Relaxed crystal structures

Y2Sc6O (I4/mmm), relaxed in r2SCAN:
{"group": "I4/mmm", "cell": {"a": 7.313, "c": 8.018}, "sites": [["Y", "4d", 0, 0.5, 0.25], ["Sc", "4e", 0, 0, 0.2865], ["Sc", "8h", 0.2158, 0.2158, 0], ["O", "2a", 0, 0, 0]]}

ThFe2Ge2 (I4/mmm), no spin, relaxed in r2SCAN:
{"group": "I4/mmm", "cell": {"a": 4.114, "c": 9.764}, "sites": [["Th", "2a", 0, 0, 0], ["Fe", "4d", 0, 0.5, 0.25], ["Ge", "4e", 0, 0, 0.362]]}

UNiOs2 (P4/mmm), relaxed in r2SCAN:
{"group": "P4/mmm", "cell": {"a": 4.001, "c": 3.815}, "sites": [["U", "1a", 0, 0, 0], ["Ni", "1c", 0.5, 0.5, 0], ["Os", "2e", 0, 0.5, 0.5]]}

UNiOs2 (Fm-3m), relaxed in r2SCAN:
{"group": "Fm-3m", "cell": {"a": 6.332}, "sites": [["U", "4a", 0, 0, 0], ["Ni", "4b", 0.5, 0.5, 0.5], ["Os", "8c", 0.25, 0.25, 0.25]]}
